Relaxed point defects in CsY2CuS4 (Cmcm)

Each is one defect in a periodic cell, named by the atoms that it adds and removes. Nearby atoms may have rearranged, and its site needn't be the most stable one. Unless it was free, the lattice is the bulk crystal's, which may come from another functional.

One S vacancy (Cs10Cu10S39Y20, charge +2), loosely relaxed in r2SCAN:
79
Lattice="-10.0078 -7.0201 0 10.0078 -7.0201 0 0 0 13.8443" pbc="T T T"
S -8.023 -7.041 0.006
S -4.002 -7.035 0.007
S -0.001 -7.031 0.01
S 4.003 -7.034 0.008
S 8.024 -7.042 0.005
Y -0.001 -12.164 0.465
Y -5.991 -5.148 0.826
Y 1.999 -5.122 0.85
Y 5.992 -5.149 0.825
Y -2.001 -5.121 0.85
S -1.897 -10.568 1.472
S 1.894 -10.571 1.471
S -4.014 -3.408 1.477
S 0 -3.407 1.479
S 4.013 -3.409 1.476
Cu -2.457 -11.409 3.46
Cu 2.456 -11.409 3.458
Cs -3.97 -8.484 3.459
Cs 0.001 -8.514 3.459
Cs 3.97 -8.485 3.46
S -5.93 -5.882 3.459
S 5.932 -5.883 3.457
S -1.986 -5.847 3.459
S 1.989 -5.847 3.458
Cu -3.953 -4.63 3.459
Cu 0.002 -4.649 3.457
Cu 3.956 -4.63 3.457
Cs -1.952 -1.403 3.46
Cs 1.954 -1.403 3.459
S -1.893 -10.571 5.445
S 1.898 -10.571 5.446
S -4.01 -3.408 5.44
S 0.003 -3.408 5.438
S 4.016 -3.41 5.44
Y 5.994 -5.151 6.092
Y -5.988 -5.149 6.092
Y -1.998 -5.121 6.067
Y 2.003 -5.122 6.067
Y 0.002 -12.164 6.454
S -8.022 -7.04 6.913
S -4 -7.035 6.911
S 0 -7.03 6.908
S 4.003 -7.036 6.911
S 8.027 -7.041 6.913
Y -6.003 -8.934 7.772
Y -2.025 -8.856 7.761
Y 2.026 -8.856 7.76
Y 6.004 -8.934 7.772
Y 0.001 -1.946 7.785
S -3.973 -10.614 8.375
S 3.974 -10.615 8.376
S -2.012 -3.622 8.394
S 2.013 -3.621 8.394
S 0 -10.573 8.479
Cs -2.038 -12.586 10.381
Cs 2.039 -12.586 10.381
Cu -3.99 -9.4 10.379
Cu 3.993 -9.401 10.38
Cu 0.002 -9.284 10.38
S -5.996 -8.219 10.38
S -2.016 -8.17 10.38
S 2.019 -8.17 10.381
S 5.998 -8.219 10.381
Cs -4.029 -5.536 10.381
Cs 0.002 -5.536 10.381
Cs 4.031 -5.536 10.381
Cu -1.996 -2.379 10.379
Cu 1.998 -2.379 10.38
S 0.001 -1.175 10.38
S 0.002 -10.571 12.282
S -3.972 -10.614 12.384
S 3.974 -10.614 12.385
S -2.011 -3.62 12.367
S 2.014 -3.62 12.366
Y -6.002 -8.934 12.988
Y -2.026 -8.855 13
Y 2.028 -8.855 13.002
Y 6.004 -8.934 12.99
Y 0.002 -1.945 12.976

One Cs vacancy (Cs9Cu10S40Y20, charge -1), relaxed in r2SCAN:
79
Lattice="-10.0078 -7.0201 0 10.0078 -7.0201 0 0 0 13.8443" pbc="T T T"
Y 0.003 -12.118 0.867
Y -1.984 -5.152 0.86
Y 1.985 -5.151 0.862
Y -6.022 -5.115 0.852
Y 6.017 -5.117 0.851
S -1.984 -10.428 1.474
S 1.985 -10.427 1.475
S -3.999 -3.432 1.47
S -0.001 -3.418 1.467
S 3.999 -3.428 1.469
Cu 3.963 -4.679 3.45
S 0 -12.887 3.455
Cu -1.974 -11.653 3.453
Cu 1.978 -11.655 3.453
Cs -3.917 -8.503 3.456
Cs 3.915 -8.502 3.459
S -1.955 -5.891 3.453
S 1.957 -5.892 3.454
S -5.996 -5.846 3.456
S 5.998 -5.845 3.456
Cu -3.963 -4.679 3.457
Cu 0.002 -4.653 3.454
Cs -2.016 -1.485 3.457
Cs 2.017 -1.488 3.457
S -1.985 -10.429 5.434
S 1.988 -10.428 5.435
S -4 -3.43 5.442
S 0.004 -3.416 5.445
S 4.002 -3.431 5.44
Y 0.005 -12.117 6.045
Y -1.983 -5.151 6.049
Y 1.989 -5.156 6.048
Y -6.021 -5.118 6.06
Y 6.02 -5.117 6.06
S -8.003 -7.025 6.92
S -4.003 -7.016 6.92
S 4.007 -7.019 6.92
S 8.005 -7.017 6.917
S -0.002 -6.995 6.982
Y -1.991 -8.907 7.742
Y 1.99 -8.905 7.741
Y -6.001 -8.914 7.755
Y 6.006 -8.912 7.756
Y -0.004 -1.887 7.757
S -4.001 -10.619 8.383
S 0 -10.625 8.388
S 4.002 -10.619 8.384
S -2.003 -3.596 8.381
S 2.001 -3.595 8.379
Cs -2.006 -12.553 10.377
Cs 2.006 -12.555 10.377
Cu -4.007 -9.392 10.375
Cu 0 -9.392 10.376
Cu 4.009 -9.392 10.376
S -6.005 -8.196 10.379
S -2.003 -8.205 10.377
S 2.004 -8.208 10.38
S 6.006 -8.195 10.379
Cs -3.992 -5.541 10.38
Cs -0.002 -5.541 10.38
Cs 3.998 -5.541 10.378
Cu -1.999 -2.373 10.377
Cu 2 -2.373 10.375
S 0 -1.172 10.38
S -4 -10.617 12.371
S 0.002 -10.621 12.37
S 4.001 -10.616 12.372
S -2.002 -3.596 12.375
S 2.007 -3.592 12.375
Y -5.999 -8.912 13.002
Y -1.992 -8.901 13.014
Y 1.992 -8.904 13.016
Y 6.007 -8.912 13.002
Y -0.001 -1.89 13.002
S -8.001 -7.023 13.837
S -4.006 -7.013 13.841
S 0.001 -6.997 13.777
S 4.003 -7.018 13.837
S 8.005 -7.016 13.84

One Y vacancy (Cs10Cu10S40Y19, charge -3), loosely relaxed in r2SCAN:
79
Lattice="-10.0078 -7.0201 0 10.0078 -7.0201 0 0 0 13.8443" pbc="T T T"
S -0.002 -6.998 0.011
Y -2.029 -5.155 0.804
Y 2.028 -5.157 0.803
Y -6.168 -5.126 0.826
Y 6.169 -5.128 0.827
S -2.079 -10.354 1.503
S 2.077 -10.357 1.499
S -4.024 -3.479 1.455
S 4.02 -3.481 1.457
S 0 -3.45 1.46
Cu -1.968 -11.64 3.444
Cu 1.966 -11.641 3.438
Cs -0.002 -8.563 3.4
Cs -1.97 -1.439 3.388
Cs 1.969 -1.44 3.388
Cs -4.049 -8.49 3.455
Cs 4.049 -8.485 3.454
S -1.997 -5.858 3.46
S 1.995 -5.856 3.461
S -6.023 -5.829 3.477
S 6.021 -5.829 3.48
Cu -4.004 -4.662 3.463
Cu -0.001 -4.651 3.464
Cu 4.001 -4.661 3.466
S -0.001 -12.833 3.557
S -3.986 -3.409 5.447
S 0.001 -3.408 5.447
S 3.987 -3.409 5.448
S -2.024 -10.395 5.47
S 2.025 -10.394 5.469
Y 0.001 -12.126 6.02
Y -6.021 -5.109 6.052
Y -2.001 -5.134 6.056
Y 2.003 -5.134 6.056
Y 6.022 -5.11 6.053
S -7.996 -7.022 6.949
S -4.011 -7.007 6.924
S 0 -6.998 6.918
S 4.01 -7.009 6.924
S 7.995 -7.022 6.949
Y -6.003 -8.909 7.772
Y -1.991 -8.908 7.805
Y 1.988 -8.908 7.804
Y 6.001 -8.909 7.771
Y -0.001 -1.881 7.773
S -4.003 -10.633 8.39
S -0.001 -10.602 8.41
S 4 -10.633 8.39
S -2 -3.61 8.379
S 1.997 -3.609 8.38
Cu -3.99 -9.391 10.37
Cu 0.001 -9.355 10.388
Cu 3.991 -9.39 10.369
S -6.003 -8.212 10.365
S -2.025 -8.159 10.371
S 2.026 -8.158 10.37
S 6.003 -8.211 10.368
Cs -4.022 -5.539 10.397
Cs 0.001 -5.546 10.395
Cs 4.022 -5.537 10.399
Cu -2.008 -2.385 10.372
Cu 2.007 -2.385 10.373
S -0.001 -1.2 10.384
Cs -1.95 -12.562 10.451
Cs 1.95 -12.565 10.451
S -3.973 -10.655 12.34
S 3.978 -10.652 12.34
S 0 -10.549 12.34
S -1.98 -3.609 12.363
S 1.98 -3.615 12.361
Y -5.993 -8.937 13.019
Y 5.991 -8.936 13.02
Y -1.959 -8.988 13.07
Y 1.961 -8.984 13.069
Y 0.004 -1.798 13.071
S -7.869 -7.159 13.804
S 7.864 -7.173 13.797
S -3.981 -7.02 13.827
S 3.983 -7.021 13.826

One interstitial S atom (Cs10Cu10S41Y20, charge -2), loosely relaxed in r2SCAN:
81
Lattice="-10.0078 -7.0201 0 10.0078 -7.0201 0 0 0 13.8443" pbc="T T T"
S 0.088 -7.059 0.027
S 7.921 -7.057 0.026
Y -0.04 -12.127 0.791
Y -1.961 -5.108 0.789
Y -6.009 -5.208 0.86
Y 1.992 -5.196 0.851
Y 6.009 -5.197 0.85
S -5.996 -7.671 1.328
S -2.064 -10.43 1.478
S 1.98 -10.449 1.478
S 4 -3.7 1.484
S -3.985 -3.432 1.475
S 0.058 -3.408 1.477
Cs -0.044 -8.521 3.449
Cs -1.958 -1.502 3.448
S -0.014 -12.852 3.464
Cu -2.02 -11.676 3.464
Cu 1.94 -11.628 3.5
Cs 4.002 -8.56 3.461
S 1.976 -5.917 3.506
S 6.027 -5.917 3.506
S -1.989 -5.831 3.463
Cu 4.002 -4.755 3.528
Cu 0.018 -4.656 3.464
Cu -3.942 -4.608 3.5
Cs -3.986 -8.487 3.591
S -6.006 -5.64 3.647
Cs 1.985 -1.467 3.582
S -2.001 -10.475 5.473
S 1.964 -10.391 5.503
S 0.001 -3.452 5.472
S 4.003 -3.461 5.479
S -3.965 -3.37 5.501
Y 0.01 -12.158 6.071
Y 2.002 -5.16 6.082
Y 6.004 -5.16 6.082
Y -6.004 -5.088 6.144
Y -2.011 -5.135 6.07
S -0.011 -7.028 6.934
S 8.014 -7.029 6.935
S -8.003 -7.022 6.952
S -4.006 -7.02 6.952
S 4.004 -7.029 6.952
Y -6.006 -8.93 7.798
Y -2.008 -8.925 7.771
Y 1.982 -8.9 7.797
Y 6.022 -8.902 7.798
Y 0.004 -1.904 7.771
S -4.002 -10.647 8.397
S -0.007 -10.633 8.392
S 4.001 -10.574 8.421
S -1.996 -3.613 8.392
S 1.997 -3.628 8.397
Cs 2 -12.556 10.339
S -1.997 -8.213 10.33
Cs -4.003 -5.535 10.337
S -0.006 -1.191 10.332
Cs -1.972 -12.564 10.416
Cu -4.004 -9.405 10.375
Cu 0.014 -9.38 10.357
Cu 4.005 -9.383 10.416
S -6.007 -8.208 10.377
S 2.003 -8.177 10.396
S 6.003 -8.175 10.395
Cs -0.031 -5.547 10.417
Cs 4.003 -5.528 10.423
Cu -2.016 -2.359 10.357
Cu 1.997 -2.386 10.377
S -3.97 -10.629 12.378
S 0.001 -10.582 12.351
S 4.004 -10.647 12.371
S -2.002 -3.559 12.35
S 1.968 -3.61 12.377
Y -6.005 -8.962 13.044
Y -1.988 -8.856 12.989
Y 2.016 -8.937 13.024
Y 5.99 -8.934 13.024
Y -0.013 -1.837 12.988
S -8.426 -6.797 13.431
S -3.582 -6.792 13.42
S 4.001 -7.089 13.839

One interstitial Cs atom (Cs11Cu10S40Y20, charge +1), loosely relaxed in r2SCAN:
81
Lattice="-10.0078 -7.0201 0 10.0078 -7.0201 0 0 0 13.8443" pbc="T T T"
S -7.96 -7.068 0.026
Y 1.852 -5.279 0.815
Y 5.956 -5.233 0.837
Y -2.046 -5.089 0.775
Y -6.047 -5.042 0.787
Y -0.05 -12.162 0.871
S 3.824 -3.693 1.331
S -0.021 -3.441 1.445
S -2.074 -10.454 1.501
S 1.957 -10.45 1.481
S -4.035 -3.397 1.466
Cs -4.602 -8.285 2.023
S -2.039 -5.841 3.415
Cu -0.033 -4.671 3.44
Cu 3.968 -4.688 3.434
Cs -2.01 -1.503 3.441
Cs 1.971 -1.531 3.445
S 0.001 -12.905 3.456
Cu -2.021 -11.705 3.485
Cu 1.981 -11.683 3.477
Cs -0.027 -8.555 3.476
Cs 3.97 -8.523 3.475
S 1.947 -5.895 3.461
S 5.981 -5.883 3.459
S -6.017 -5.832 3.499
Cu -4.024 -4.659 3.461
Cs -3.482 -8.317 4.85
S -4.015 -3.397 5.448
S -0.004 -3.435 5.436
S 4.021 -3.445 5.416
S 1.98 -10.464 5.474
S -1.874 -10.702 5.587
Y 1.998 -5.151 6.047
Y 0.096 -12.294 6.107
Y 6.006 -5.234 6.081
Y -6.001 -5.093 6.14
Y -2.01 -5.055 6.125
S -7.987 -7.092 6.92
S -0.078 -7.065 6.89
S 8.001 -7.086 6.927
S 3.975 -7.036 6.922
S -4.103 -6.773 7.358
Y -6.051 -8.93 7.792
Y 1.985 -8.916 7.77
Y 5.995 -8.911 7.773
Y -0.02 -1.913 7.774
Y -1.915 -8.983 7.921
S 0.043 -10.676 8.444
S -4.014 -10.607 8.36
S 3.972 -10.584 8.409
S -2.011 -3.595 8.404
S 1.978 -3.639 8.373
S -6.039 -8.215 10.346
Cu 1.96 -2.411 10.347
Cs -2.035 -12.581 10.394
Cs 2.016 -12.578 10.406
Cu -4.033 -9.438 10.376
Cu -0.012 -9.428 10.414
Cu 3.969 -9.358 10.386
S -2.022 -8.218 10.408
S 1.961 -8.184 10.388
S 5.984 -8.191 10.379
Cs -0.072 -5.565 10.353
Cs 3.993 -5.556 10.367
Cs -4.024 -5.465 10.372
Cu -2.011 -2.344 10.37
S -0.009 -1.163 10.373
S 1.903 -3.66 12.316
S -2.014 -3.563 12.35
S -0.03 -10.658 12.389
S -4.04 -10.603 12.4
S 3.971 -10.608 12.351
Y -6.147 -8.995 12.828
Y -2.007 -8.918 12.965
Y 1.97 -8.937 12.984
Y 5.975 -8.909 12.986
Y -0.036 -1.891 12.993
S -3.924 -6.756 13.394
S -0.059 -7.094 13.837
S 3.96 -7.088 13.831
S 7.99 -7.027 13.84

One interstitial Y atom (Cs10Cu10S40Y21, charge +3), loosely relaxed in r2SCAN:
81
Lattice="-10.0078 -7.0201 0 10.0078 -7.0201 0 0 0 13.8443" pbc="T T T"
S -0.039 -7.01 0.02
S 4.001 -6.988 0.014
S 8.048 -7.008 0.02
S -7.854 -7.075 0.088
S -4.136 -7.07 0.083
Y -6.016 -4.723 0.753
Y -0.045 -12.105 0.901
Y 1.954 -5.189 0.858
Y 6.043 -5.19 0.859
Y -1.963 -5.09 0.898
S -2.027 -10.42 1.513
S 1.95 -10.345 1.505
S 0.016 -3.402 1.513
S 4 -3.364 1.484
S -3.962 -3.331 1.499
Y -5.988 -7.805 1.774
Cu 1.969 -11.657 3.442
S -6.009 -5.854 3.44
Cu -3.98 -4.645 3.438
S 0.013 -12.877 3.47
Cu -1.969 -11.688 3.485
Cs 0.045 -8.491 3.534
Cs 4 -8.466 3.533
S -2.018 -5.858 3.472
S 2 -5.815 3.46
S 6.004 -5.814 3.46
Cu -0.036 -4.671 3.484
Cu 4.002 -4.663 3.47
Cs -2.04 -1.467 3.535
Cs -3.729 -8.599 3.844
Cs 1.728 -1.576 3.821
S 4.003 -3.469 5.447
S -1.941 -10.536 5.525
S 2.035 -10.511 5.465
S -4.038 -3.494 5.462
S -0.058 -3.514 5.522
Y 0.037 -12.212 6.145
Y -2.038 -5.184 6.144
Y 1.983 -5.199 6.124
Y 6.023 -5.201 6.126
Y -6.007 -5.153 6.218
S -0.008 -7.071 6.926
S 4 -7.057 6.92
S 8.009 -7.072 6.928
S -8.001 -7.07 6.953
S -4.006 -7.062 6.954
Y -6.004 -8.978 7.706
Y -1.974 -8.962 7.821
Y 1.997 -8.939 7.764
Y 6.007 -8.938 7.762
Y -0.034 -1.939 7.818
S -3.999 -10.665 8.385
S 0.031 -10.654 8.43
S 4.002 -10.641 8.433
S -2.035 -3.635 8.43
S 1.992 -3.645 8.383
S -6.006 -8.229 10.276
Cs 4.001 -5.584 10.339
Cs -1.959 -12.601 10.362
Cs 2.008 -12.592 10.405
Cu -3.984 -9.458 10.359
Cu -0.006 -9.421 10.414
Cu 4.004 -9.339 10.356
S -2.014 -8.234 10.425
S 1.98 -8.196 10.37
S 6.024 -8.195 10.369
Cs -4.013 -5.572 10.405
Cs -0.046 -5.581 10.366
Cu -2 -2.401 10.413
Cu 1.979 -2.436 10.356
S 0.008 -1.214 10.427
S 4.003 -10.529 12.321
S 1.942 -3.694 12.349
S -3.946 -10.711 12.352
S 0.03 -10.641 12.405
S -2.035 -3.619 12.403
Y -6.01 -9.141 12.649
Y -1.961 -8.971 13.003
Y 1.966 -8.827 12.967
Y 6.036 -8.825 12.966
Y -0.043 -1.958 13.003

One interstitial Cu atom (Cs10Cu11S40Y20, charge +1), relaxed in r2SCAN:
81
Lattice="-10.0078 -7.0201 0 10.0078 -7.0201 0 0 0 13.8443" pbc="T T T"
S -0.017 -6.984 0.006
S 8.023 -6.984 0.005
S 4 -6.948 0.005
S -7.913 -7.069 0.093
S -4.098 -7.068 0.094
Y -6.007 -4.959 0.77
Y -0.005 -12.134 0.866
Y -2 -5.114 0.867
Y 2.003 -5.067 0.863
Y 5.999 -5.069 0.863
S -1.989 -10.415 1.488
S 1.988 -10.394 1.476
Cu -6.005 -7.699 1.488
S -3.994 -3.374 1.475
S -0.017 -3.395 1.488
S 4.001 -3.181 1.52
S -6.004 -6.008 3.317
Cu 2.048 -11.729 3.423
S 2.016 -5.797 3.449
Cu -4.04 -4.702 3.424
Cu 4.002 -4.575 3.423
S 0 -12.863 3.454
Cu -1.989 -11.667 3.469
Cs 0.041 -8.487 3.491
Cs 4.004 -8.466 3.47
S -2 -5.844 3.454
S 5.989 -5.795 3.45
Cu -0.012 -4.648 3.47
Cs -2.042 -1.467 3.49
Cs -3.848 -8.545 3.662
Cs 1.845 -1.524 3.661
S 2.035 -10.506 5.418
S -4.037 -3.486 5.418
S -1.958 -10.495 5.495
S -0.043 -3.474 5.495
S 4.002 -3.454 5.465
Y 0.023 -12.19 6.094
Y -6.005 -5.188 6.069
Y -2.023 -5.168 6.094
Y 1.989 -5.16 6.099
Y 6.016 -5.157 6.098
S -8.008 -7.054 6.938
S -0.002 -7.054 6.912
S 4.005 -7.053 6.904
S 8.002 -7.053 6.911
S -4.001 -7.05 6.937
Y -6.004 -8.945 7.738
Y 2.005 -8.94 7.749
Y 6 -8.943 7.749
Y -1.983 -8.938 7.79
Y -0.025 -1.917 7.79
S 4.002 -10.656 8.37
S -3.996 -10.641 8.392
S 0.019 -10.642 8.399
S -2.024 -3.622 8.4
S 1.991 -3.618 8.392
Cu 4.004 -9.38 10.338
S -6.006 -8.194 10.32
Cs -1.985 -12.573 10.379
Cs 2.003 -12.567 10.397
Cu -4 -9.4 10.366
Cu 0.001 -9.398 10.387
S -2.004 -8.205 10.401
S 1.998 -8.2 10.357
S 6.008 -8.199 10.356
Cs -0.02 -5.555 10.378
Cs 4.004 -5.561 10.366
Cs -4.004 -5.547 10.397
Cu -2.003 -2.379 10.388
Cu 1.995 -2.381 10.369
S 0 -1.185 10.401
S 4.004 -10.547 12.342
S -3.98 -10.642 12.357
S 0.016 -10.608 12.389
S -2.016 -3.589 12.389
S 1.978 -3.622 12.357
Y -6.005 -8.978 12.83
Y -1.987 -8.919 13.014
Y 1.981 -8.848 12.99
Y 6.025 -8.847 12.99
Y -0.014 -1.898 13.014

S in place of one Cu atom (Cs10Cu9S41Y20, charge +3), loosely relaxed in r2SCAN:
80
Lattice="-10.0078 -7.0201 0 10.0078 -7.0201 0 0 0 13.8443" pbc="T T T"
S -8.016 -7.017 0.023
S 8.017 -7.024 0.021
Y -2.142 -5.261 0.592
Y 2.145 -5.263 0.591
Y -6.059 -5.128 0.821
Y 6.069 -5.127 0.82
Y -0.001 -12.138 0.857
S 0.003 -3.778 1.344
S -4.007 -3.469 1.442
S 4.009 -3.47 1.438
S -1.991 -10.422 1.492
S 1.991 -10.425 1.491
S 0 -4.714 3.206
S -2.088 -5.571 3.402
S 2.093 -5.587 3.392
S 0 -12.899 3.468
Cu -1.961 -11.661 3.468
Cu 1.959 -11.662 3.468
Cs -3.967 -8.459 3.473
Cs 3.975 -8.467 3.476
Cs 0 -8.397 3.471
S -6.056 -5.873 3.467
S 6.058 -5.876 3.463
Cu -4.217 -4.566 3.476
Cu 4.214 -4.571 3.465
Cs -1.944 -1.575 3.468
Cs 1.945 -1.574 3.467
S -1.991 -10.431 5.441
S 1.998 -10.434 5.443
S -4 -3.441 5.476
S 4.006 -3.438 5.471
S -0.001 -3.472 5.697
Y 0 -12.152 6.098
Y -6.03 -5.129 6.122
Y 6.032 -5.129 6.12
Y -2.023 -5.107 6.32
Y 2.026 -5.108 6.313
S -7.996 -7.021 6.918
S -3.994 -7.013 6.92
S 0 -7.018 6.916
S 3.999 -7.012 6.92
S 7.999 -7.02 6.918
Y -5.982 -8.878 7.781
Y -1.997 -8.929 7.773
Y 1.998 -8.926 7.775
Y 5.987 -8.876 7.785
Y 0.001 -1.82 7.78
S -4.01 -10.613 8.396
S 0.003 -10.626 8.392
S 4.014 -10.61 8.396
S -2.022 -3.553 8.477
S 2.024 -3.553 8.472
Cs -2.028 -12.543 10.354
Cs 2.033 -12.544 10.356
Cu -3.998 -9.397 10.391
Cu 0.002 -9.404 10.385
Cu 4.003 -9.399 10.391
S -5.99 -8.188 10.4
S -1.998 -8.21 10.385
S 2.002 -8.209 10.386
S 5.994 -8.186 10.402
Cs 0.002 -5.555 10.394
Cs -3.997 -5.546 10.389
Cs 3.999 -5.544 10.388
Cu -2.005 -2.316 10.422
Cu 2.009 -2.316 10.422
S 0.002 -1.106 10.377
S 0.002 -10.676 12.357
S -4.02 -10.64 12.368
S 4.022 -10.644 12.369
S -1.925 -3.538 12.401
S 1.928 -3.538 12.399
Y 0.003 -1.679 12.88
Y -1.984 -8.98 12.966
Y 1.99 -8.979 12.966
Y -6.002 -8.912 12.989
Y 6.004 -8.915 12.989
S -4.04 -7.066 13.836
S -0.001 -7.083 13.823
S 4.047 -7.065 13.836

S in place of one Cu atom (Cs10Cu9S41Y20, charge +1), loosely relaxed in r2SCAN:
80
Lattice="-10.0078 -7.0201 0 10.0078 -7.0201 0 0 0 13.8443" pbc="T T T"
S -4.027 -7.019 0.003
S 3.96 -7.018 0.003
Y 1.911 -5.132 0.649
Y -0.03 -12.141 0.833
Y -2.044 -5.157 0.808
Y -6.047 -5.133 0.814
Y 5.98 -5.13 0.827
S -0.102 -3.347 1.267
S -4.034 -3.444 1.441
S -2.03 -10.434 1.474
S 1.974 -10.434 1.469
S 3.924 -3.48 1.479
S 0.673 -5.151 3.033
Cs 4.104 -8.612 3.441
S -2.108 -5.832 3.445
S 0 -12.872 3.461
Cu -1.96 -11.658 3.467
Cu 1.988 -11.675 3.456
Cs -4.039 -8.509 3.461
Cs -0.005 -8.476 3.455
S -6.037 -5.853 3.458
S 6.07 -5.868 3.476
Cu -4.042 -4.674 3.457
Cu 4.23 -4.568 3.491
Cs -1.945 -1.559 3.478
Cs 1.93 -1.559 3.47
S 2.398 -5.968 3.743
S 1.997 -10.435 5.444
S -2.007 -10.426 5.452
S -4.005 -3.433 5.465
S 3.995 -3.418 5.501
S 0.02 -3.418 5.615
Y -0.009 -12.14 6.089
Y -6.015 -5.129 6.102
Y -1.982 -5.104 6.115
Y 6.018 -5.123 6.124
Y 1.99 -5.081 6.346
S -8.003 -6.993 6.92
S -3.999 -7.007 6.926
S 0.004 -7.016 6.941
S 7.997 -7.011 6.925
S 4.007 -6.999 6.962
Y -5.987 -8.854 7.79
Y -2.006 -8.9 7.772
Y 1.997 -8.916 7.768
Y 5.986 -8.901 7.773
Y -0.016 -1.85 7.761
S -4.013 -10.595 8.406
S -0.009 -10.614 8.388
S 3.995 -10.617 8.393
S -2.026 -3.575 8.416
S 2.027 -3.537 8.493
Cs -2.034 -12.541 10.378
Cs 1.993 -12.539 10.374
Cu -4.02 -9.383 10.402
Cu -0.014 -9.389 10.378
Cu 3.983 -9.385 10.378
S -2.015 -8.195 10.381
S 1.985 -8.191 10.374
S 5.979 -8.186 10.387
S -5.995 -8.148 10.411
Cs -4 -5.516 10.394
Cs -0.03 -5.526 10.389
Cs 4.003 -5.54 10.4
Cu -2.021 -2.338 10.387
Cu 1.997 -2.275 10.407
S -0.028 -1.126 10.363
S 1.991 -3.547 12.331
S -4.037 -10.616 12.385
S -0.023 -10.631 12.364
S 3.985 -10.615 12.366
S -2.025 -3.545 12.364
Y -0.024 -1.79 12.939
Y -6.011 -8.887 13.01
Y -2.018 -8.921 12.984
Y 1.977 -8.925 12.98
Y 5.974 -8.89 12.999
S -8.024 -7.004 13.843
S -0.04 -7.036 13.753
S 7.964 -6.985 13.837

Cs in place of one Y atom (Cs11Cu10S40Y19, charge -2), loosely relaxed in r2SCAN:
80
Lattice="-10.0078 -7.0201 0 10.0078 -7.0201 0 0 0 13.8443" pbc="T T T"
S 0.003 -6.992 0.02
Cs 0.002 -12.393 0.687
Y -6.043 -5.152 0.841
Y -2.016 -5.172 0.829
Y 2.018 -5.17 0.83
Y 6.042 -5.153 0.838
S -2.232 -10.28 1.53
S 2.23 -10.274 1.526
S -3.993 -3.482 1.464
S 3.996 -3.481 1.465
S 0.001 -3.445 1.466
Cs 0.003 -8.566 3.412
Cs -1.98 -1.441 3.419
Cs 1.984 -1.438 3.418
Cu -2 -11.596 3.49
Cu 2 -11.594 3.49
Cs -4.09 -8.459 3.504
Cs 4.09 -8.464 3.505
S -1.996 -5.861 3.47
S 1.998 -5.861 3.47
S -6.029 -5.818 3.49
S 6.031 -5.819 3.487
Cu -4.004 -4.663 3.472
Cu 0.001 -4.658 3.463
Cu 4.008 -4.664 3.472
S 0.003 -12.819 3.745
S 0.002 -3.404 5.441
S -2.02 -10.376 5.498
S 2.026 -10.376 5.497
S -3.983 -3.412 5.454
S 3.986 -3.412 5.455
Y -6.021 -5.1 6.071
Y -1.996 -5.13 6.061
Y 1.999 -5.132 6.062
Y 6.026 -5.101 6.072
Y 0.003 -12.092 6.175
S -4.016 -6.995 6.925
S 0 -6.993 6.909
S 4.019 -6.996 6.926
S -7.988 -7.013 6.982
S 7.991 -7.013 6.983
Y -6.003 -8.906 7.769
Y -2.008 -8.871 7.795
Y 2.008 -8.872 7.795
Y 6.004 -8.907 7.768
Y 0 -1.883 7.763
S -3.996 -10.613 8.391
S 3.996 -10.616 8.39
S 0 -10.55 8.438
S -1.998 -3.606 8.374
S 1.999 -3.605 8.373
Cu 0.003 -9.194 10.294
Cs -1.957 -12.58 10.413
Cs 1.966 -12.576 10.415
Cu -3.99 -9.392 10.374
Cu 3.992 -9.395 10.374
S -6.01 -8.233 10.364
S 6.011 -8.235 10.364
S -2.06 -8.1 10.357
S 2.064 -8.101 10.359
Cs -4.062 -5.541 10.366
Cs 0.001 -5.545 10.353
Cs 4.063 -5.536 10.368
Cu -1.997 -2.411 10.379
Cu 2 -2.412 10.379
S 0.002 -1.215 10.395
S 0.009 -10.377 12.201
S -3.916 -10.69 12.327
S 3.914 -10.692 12.328
S -1.993 -3.681 12.343
S 1.999 -3.682 12.343
Y -5.934 -9.023 12.975
Y 5.937 -9.025 12.975
Y -1.998 -8.902 13.046
Y 2.001 -8.9 13.044
Y 0.003 -1.96 13.008
S -7.71 -7.298 13.78
S 7.713 -7.301 13.782
S -3.968 -7.01 13.82
S 3.967 -7.014 13.821
